Relaxed structures from a DFT study of interstitial C near the interface of SiO2 on 4H-SiC(1-100)

They can include metastable forms and reference structures, such as a clean host or a free molecule. Learned potentials proposed many of the starting structures, and made any amorphous part.

A periodic cell (C161H8O138Si224, charge +1, net moment 1 μB), relaxed in HSE06:
531
Lattice="12.3112 10.0772 0 -12.3112 10.0772 0 -0.1149 0.7693 25.09" pbc="T T T"
Si -4.683 5.175 0.204
Si 4.53 5.279 0.184
C -4.543 7.079 0.218
C 7.768 7.073 0.21
C -7.693 7.195 0.158
C 4.609 7.192 0.177
H -9.26 10.033 0.183
H 3.045 10.024 0.188
Si -4.684 15.245 0.195
Si 4.536 15.357 0.174
C 1.499 17.264 0.25
Si 1.486 5.295 0.332
C 1.497 7.184 0.267
Si 1.488 15.374 0.323
Si -1.556 5.151 0.366
C -1.566 7.042 0.383
Si -1.558 15.223 0.365
C -1.564 17.114 0.378
Si 3.035 2.787 1.129
C -3.152 4.544 1.14
Si -9.241 7.764 1.133
Si -6.139 7.773 1.065
Si 6.172 7.77 1.067
Si 6.105 12.769 1.147
Si 3.036 12.863 1.122
C -3.155 14.62 1.139
C -6.232 14.655 1.062
C 6.08 14.655 1.061
Si -3.118 2.699 1.239
Si -0.008 2.652 1.172
C -0.004 4.538 1.189
C 3.042 4.679 1.198
Si -3.091 7.76 1.217
Si -0.026 7.762 1.2
Si 3.064 7.761 1.151
Si 9.22 7.757 1.209
C -9.256 9.633 1.206
C -0.069 9.64 1.211
C 3.053 9.629 1.213
C -6.135 9.657 1.175
C -3.111 9.656 1.198
C 6.176 9.654 1.174
C 9.2 9.653 1.195
Si -0.008 12.727 1.169
Si -6.208 12.77 1.151
Si -3.12 12.775 1.241
C -0.003 14.613 1.181
C 3.045 14.756 1.185
Si -0.023 17.839 1.189
C -0.067 19.718 1.207
C 1.539 2.089 2.039
Si -10.8 10.274 2.047
Si -7.708 10.283 2.032
Si 4.602 10.281 2.031
C -7.753 12.181 2.014
C 1.54 12.164 2.033
C 4.559 12.179 2.008
C -1.56 2.082 2.082
Si -4.639 10.269 2.103
Si -1.581 10.265 2.109
Si 1.508 10.272 2.051
Si 7.673 10.268 2.099
Si 10.732 10.265 2.104
C -4.672 12.164 2.081
C -1.561 12.159 2.081
C 7.641 12.164 2.077
Si -6.191 5.218 2.878
Si -3.122 5.213 2.923
Si 6.118 5.217 2.881
C -6.151 7.117 2.861
C 3.064 7.137 2.936
C 6.158 7.116 2.864
Si -3.124 15.289 2.921
Si -0.017 15.278 2.95
Si 3.061 15.329 2.945
C -0.014 17.179 2.947
C 3.071 17.217 2.918
Si -0.019 5.202 2.959
Si 3.056 5.251 2.959
C -3.095 7.109 2.963
C -0.018 7.102 2.957
C -3.095 17.185 2.957
Si -1.56 2.705 3.84
Si 1.525 2.708 3.821
C -4.658 4.595 3.806
C -1.575 4.592 3.823
C 4.596 4.601 3.817
Si -4.639 7.736 3.818
Si -1.556 7.732 3.845
Si 1.522 7.747 3.832
Si 7.672 7.736 3.815
Si -7.694 7.754 3.784
Si 4.614 7.752 3.792
C -10.797 9.637 3.824
C -7.704 9.642 3.812
C 1.511 9.634 3.829
C 4.606 9.64 3.813
Si -7.731 12.788 3.805
Si -4.652 12.784 3.837
Si -1.56 12.78 3.837
Si 1.527 12.783 3.812
Si 4.581 12.787 3.798
Si 7.661 12.785 3.833
C -4.66 14.672 3.808
C -1.575 14.668 3.817
C 1.529 14.673 3.832
C 4.598 14.678 3.807
Si -1.553 17.81 3.835
Si 1.531 17.826 3.815
C 1.522 4.597 3.851
C -4.635 9.624 3.857
C -1.567 9.621 3.864
C 7.678 9.623 3.854
C 10.747 9.622 3.859
Si -0.017 0.188 4.717
C -0.018 2.084 4.712
Si -9.25 10.263 4.701
Si -6.178 10.265 4.715
Si -3.099 10.259 4.739
Si -0.021 10.26 4.723
Si 3.058 10.261 4.7
Si 6.134 10.264 4.71
Si 9.213 10.26 4.732
C -9.256 12.159 4.708
C -6.191 12.159 4.701
C -3.103 12.156 4.721
C -0.016 12.156 4.703
C 3.056 12.157 4.699
C 6.122 12.157 4.694
C 9.21 12.157 4.72
Si -4.642 5.227 5.586
Si -1.566 5.225 5.598
Si 1.516 5.226 5.621
Si 4.6 5.227 5.591
C -7.696 7.124 5.571
C -4.634 7.118 5.594
C -1.557 7.115 5.617
C 1.52 7.119 5.614
C 4.609 7.123 5.582
C 7.675 7.117 5.592
Si -4.644 15.302 5.587
Si -1.562 15.301 5.59
Si 1.529 15.303 5.596
Si 4.605 15.305 5.579
C -1.552 17.192 5.608
C 1.537 17.198 5.591
Si -3.093 2.707 6.49
Si -0.023 2.708 6.482
C -3.099 4.595 6.483
C -0.034 4.596 6.499
C 3.064 4.595 6.503
Si -9.232 7.743 6.473
Si -6.165 7.746 6.474
Si -3.097 7.743 6.492
Si -0.023 7.74 6.503
Si 3.066 7.741 6.482
Si 6.143 7.744 6.474
C -9.249 9.632 6.481
C -6.17 9.634 6.488
C -3.091 9.631 6.509
C -0.02 9.627 6.498
C 3.057 9.629 6.481
C 6.141 9.63 6.484
C 9.223 9.631 6.501
Si -9.257 12.782 6.477
Si -6.178 12.782 6.467
Si -3.093 12.781 6.489
Si -0.019 12.78 6.468
Si 3.056 12.782 6.465
Si 6.135 12.781 6.457
C -6.179 14.67 6.479
C -3.099 14.671 6.48
C -0.017 14.669 6.464
C 3.07 14.673 6.488
C 6.133 14.669 6.466
Si -3.096 17.82 6.479
Si -0.003 17.823 6.47
C -0.014 19.71 6.489
C -7.712 12.157 7.341
C 1.51 12.154 7.348
C 4.6 12.154 7.326
C -1.551 2.09 7.392
C 1.508 2.08 7.361
Si -10.79 10.264 7.369
Si -7.71 10.261 7.36
Si -4.631 10.265 7.376
Si -1.55 10.262 7.39
Si 1.516 10.26 7.37
Si 4.598 10.26 7.351
Si 7.682 10.262 7.364
Si 10.766 10.273 7.376
C -4.638 12.161 7.362
C -1.546 12.158 7.378
C 7.674 12.154 7.355
C -6.152 7.117 8.245
Si -6.177 15.299 8.247
Si -0.006 15.301 8.227
Si 6.137 15.301 8.232
C 0.009 17.194 8.237
Si -3.097 5.227 8.26
Si -0.046 5.223 8.278
Si 3.059 5.221 8.285
C -3.095 7.12 8.269
C -0.034 7.116 8.288
C 3.065 7.115 8.27
C 6.152 7.114 8.253
Si -3.084 15.301 8.254
Si 3.08 15.299 8.27
C -3.089 17.197 8.26
C 3.09 17.195 8.26
Si 1.498 2.696 9.128
C -4.644 4.591 9.101
C 1.492 4.586 9.147
Si -7.67 7.733 9.144
Si 1.514 7.741 9.149
Si 4.62 7.731 9.134
Si 7.682 7.743 9.141
C -7.7 9.62 9.132
C 4.606 9.613 9.121
C 7.692 9.625 9.142
C 10.776 9.639 9.15
Si -7.708 12.782 9.093
Si -4.629 12.789 9.129
Si 1.504 12.773 9.111
Si 4.607 12.78 9.076
Si 7.674 12.782 9.119
C -4.642 14.68 9.127
C -1.528 14.675 9.128
C 1.515 14.664 9.128
Si -1.527 17.83 9.095
Si 1.544 17.82 9.128
Si -1.548 2.71 9.181
C -1.581 4.601 9.207
C 4.618 4.594 9.182
Si -4.627 7.749 9.153
Si -1.577 7.746 9.18
C -10.792 9.629 9.15
C -4.622 9.638 9.151
C -1.545 9.635 9.173
C 1.511 9.626 9.152
Si -1.535 12.784 9.154
C 4.628 14.669 9.167
C -9.249 12.124 9.927
C 3.067 12.12 9.903
Si -9.239 10.226 10.014
Si 3.067 10.225 10.002
Si -6.169 10.273 10.004
Si -3.082 10.276 10.041
Si 6.139 10.262 9.983
Si 9.235 10.268 10.018
C 6.122 12.139 9.959
C 9.207 12.144 10.019
C -6.185 12.164 9.983
C -3.089 12.157 10.003
C -0.003 2.094 10.106
Si -0.012 10.267 10.077
C 0.002 12.171 10.089
Si -0.008 20.347 10.068
Si -4.655 5.229 10.848
Si 1.469 5.232 10.908
C -7.622 7.114 10.934
C -4.623 7.134 10.939
C 1.509 7.123 10.928
C 4.653 7.112 10.921
Si -4.628 15.306 10.899
Si -1.509 15.322 10.905
Si 1.517 15.309 10.89
C -1.51 17.216 10.857
C 1.557 17.2 10.903
Si -1.601 5.249 11.009
Si 4.629 5.225 10.984
C -1.606 7.148 10.987
C 7.692 7.132 10.974
Si 4.671 15.291 10.979
C -3.064 14.608 11.55
Si -9.273 12.774 11.626
Si 3.048 12.773 11.597
C 3.017 4.587 11.739
Si 6.084 12.733 11.715
Si -6.231 12.763 11.738
C 3.053 14.66 11.73
Si -3.014 17.882 11.661
C -3.19 4.547 11.786
Si 3.092 7.695 11.77
Si -6.119 7.818 11.836
Si -0.041 7.757 11.805
Si 6.133 7.814 11.815
C -9.224 9.566 11.803
C 3.079 9.565 11.789
C 9.248 9.649 11.823
C -6.156 9.703 11.776
C -3.084 9.711 11.836
C 6.144 9.668 11.758
Si 9.216 12.744 11.79
Si -3.06 12.781 11.775
Si 0.015 17.832 11.757
Si 3.134 17.77 11.77
Si -0.007 2.742 11.922
C -0.058 4.639 11.916
Si -3.135 7.828 11.873
C -0.012 9.622 11.879
Si 0.007 12.826 11.896
C 6.225 14.606 11.861
C -6.105 14.656 11.913
C -0.015 14.723 11.887
C -0.011 19.691 11.862
Si 4.59 10.282 12.641
C 1.625 12.126 12.635
C 7.62 12.148 12.647
C -7.788 12.186 12.623
C 4.522 12.163 12.587
C -4.663 12.257 12.636
C 1.618 2.029 12.666
C -1.568 2.067 12.703
Si -10.744 10.2 12.688
Si 1.573 10.22 12.686
Si -7.711 10.288 12.663
Si 7.67 10.264 12.657
Si -4.641 10.366 12.687
C -1.551 12.171 12.699
Si -1.539 10.299 12.779
Si 10.779 10.277 12.776
O -3.606 4.926 13.141
O 3.232 6.921 13.223
O 3.28 16.994 13.224
O -0.118 7.093 13.303
O -0.053 17.172 13.254
O -2.798 17.272 13.272
Si 2.913 5.336 13.438
Si 2.987 15.404 13.434
O -5.921 7.519 13.464
O 6.143 7.508 13.485
O -3.341 7.577 13.503
Si 7.17 14.501 13.527
Si 0.02 5.496 13.605
Si 0.083 15.579 13.577
H -1.64 2.447 13.731
H -1.61 12.56 13.724
Si -5.402 14.572 13.664
O -4.79 13.062 13.846
O -3.998 15.576 13.812
O 2.12 12.605 13.916
O 7.337 12.882 13.873
C -3.805 16.822 13.909
O 2.108 2.453 13.974
H 4.645 9.834 14.05
O 7.671 9.546 14.141
H -7.681 9.837 14.07
Si 3.757 12.852 14.116
O 1.496 5.242 14.184
O -10.661 9.658 14.213
O -4.688 9.745 14.193
O 1.742 9.721 14.22
Si -8.581 12.85 14.161
O 1.554 15.308 14.166
O 3.874 4.396 14.329
Si -4.65 8.114 14.335
O 3.998 14.475 14.31
O -1.497 9.846 14.351
O 10.756 9.823 14.35
Si 7.261 8.047 14.556
O -0.987 5.052 14.784
O -0.944 15.199 14.777
O -5.65 5.091 14.872
O -6.141 14.975 14.988
O -8.044 12.23 15.53
O 4.164 12.162 15.491
Si 1.744 9.021 15.674
Si 1.632 19.037 15.668
O 2.766 7.754 15.778
O 2.643 17.765 15.775
O -4.661 7.836 15.926
Si -1.141 9.443 15.883
Si -1.279 19.477 15.895
O 0.217 8.555 15.953
O 0.089 18.599 15.968
O 7.238 7.966 16.148
Si -1.073 4.64 16.347
O -1.389 3.052 16.432
Si -0.997 14.798 16.354
Si 6.056 15.256 16.368
O 4.995 16.485 16.37
O 9.72 8.644 16.473
O -1.326 13.218 16.451
O 4.98 6.394 16.649
O -2.367 8.709 16.599
Si -6.367 15.179 16.566
O -10.158 10.064 16.744
Si -8.417 7.491 16.808
O 2.251 10.118 16.766
O -0.818 10.741 16.765
Si 3.901 7.548 16.927
O 11.299 10.647 16.868
Si 4.159 12.935 16.916
O 5.45 13.873 16.942
O -2.297 5.407 17.041
O -7.809 9.003 17.047
Si -8.204 12.894 17
O 2.828 3.798 17.059
O 0.338 4.88 17.142
O 2.922 13.961 17.091
O 0.421 15.047 17.124
O -4.891 15.329 17.134
O -2.224 15.575 17.06
Si -3.81 8.37 17.239
O 4.567 9.037 17.157
O -4.998 5.348 17.321
Si 8.344 8.402 17.31
O -6.953 13.865 17.291
Si -0.739 2.007 17.483
Si -0.643 12.147 17.458
O 0.821 2.371 17.696
Si -8.848 10.098 17.709
O 0.901 12.544 17.697
Si 1.421 3.873 17.831
Si 3.54 10.184 17.757
Si 1.501 14.042 17.835
O 4.138 11.679 17.939
Si -3.582 5.547 18.016
O -4.547 9.652 17.959
O -8.28 11.594 17.951
Si -3.562 15.614 17.977
O 7.716 9.708 18.052
O 3.244 17.118 18.225
O -3.627 7.16 18.334
O 3.129 7.175 18.297
O -3.738 17.216 18.33
O -1.301 12.232 18.919
O -1.358 2.182 18.956
O -3.496 14.451 19.11
O -3.487 4.384 19.159
O -9.221 9.529 19.174
O 3.137 9.666 19.237
O 1.74 4.288 19.357
O 1.765 14.446 19.371
Si -4.321 10.217 19.498
Si -9.005 7.965 19.557
Si 3.286 8.093 19.625
O -2.754 9.798 19.641
Si 7.989 10.246 19.589
O 9.556 9.8 19.662
O -4.451 11.878 19.775
O 7.856 11.894 19.852
O -7.515 7.78 20.137
O 4.788 7.84 20.159
Si -3.792 13.344 20.301
Si 8.523 13.366 20.35
O -0.637 8.189 20.396
O -0.619 18.268 20.369
O -5.336 9.336 20.457
O 6.992 9.343 20.545
Si -1.059 12.265 20.522
O 2.073 17.628 20.484
Si -1.075 2.2 20.554
O 2.067 7.695 20.568
Si -1.671 9.4 20.77
Si -1.65 19.475 20.771
Si 1.182 4.351 20.875
Si 1.177 14.436 20.878
O 0.157 3.113 21.038
O 0.399 5.767 21.047
O 0.176 13.175 21.004
O -2.439 2.844 21.129
Si 0.588 7.375 21.117
Si -6.228 8.086 21.06
Si 6.078 8.087 21.1
O -0.819 10.753 21.052
O 11.502 10.758 21.053
O -2.433 12.915 21.067
O 0.344 15.822 21.08
Si 0.593 17.425 21.09
O -5.393 6.706 21.247
O 6.896 6.69 21.246
O -4.558 14.284 21.416
O 7.747 14.294 21.459
O 2.416 4.163 21.944
O 2.412 14.24 21.943
O -2.661 9.003 21.974
O 9.678 8.99 21.975
Si -4.535 5.682 22.18
Si -4.538 15.741 22.163
O -3.099 16.521 22.343
O -3.092 6.451 22.367
O -6.844 8.367 22.517
O 0.589 7.89 22.634
O 5.46 8.328 22.561
O 0.623 17.988 22.588
Si -2.956 7.911 23.092
O -9.377 8.986 23.136
Si -2.947 17.972 23.084
O 2.924 8.977 23.151
Si 2.736 4.517 23.496
Si 2.738 14.594 23.492
Si -7.838 8.943 23.624
Si 4.46 8.935 23.647
O -5.014 5.496 23.729
Si 1.397 8.794 23.679
O -11.547 10.309 23.701
O 0.762 10.306 23.708
O -5.003 15.554 23.718
Si 1.407 18.879 23.661
O 4.086 5.426 23.764
O -7.339 10.502 23.758
O 4.97 10.493 23.759
O 4.09 15.501 23.755
O 1.456 5.428 23.923
O -4.328 8.248 23.934
O 7.995 8.241 23.927
O -4.66 10.983 23.882
O -1.817 10.954 23.916
O 7.652 10.979 23.88
O 10.497 10.951 23.914
O 1.458 15.507 23.915
H -1.616 5.508 24.044
H -1.628 15.58 24.042
O -1.685 8.133 24.073
O -1.672 18.186 24.064
Si -0.326 1.043 24.583
O 2.858 3.273 24.572
Si -0.329 11.118 24.585
Si -6.133 11.199 24.573
Si 6.177 11.194 24.571
Si -3.239 11.288 24.624
Si 9.073 11.287 24.621
O 2.859 13.348 24.566
O -0.089 2.658 24.785
O -0.09 12.734 24.783
O -6.346 12.806 24.765
O 5.966 12.801 24.762
O -3.229 12.908 24.832
O 9.085 12.907 24.831
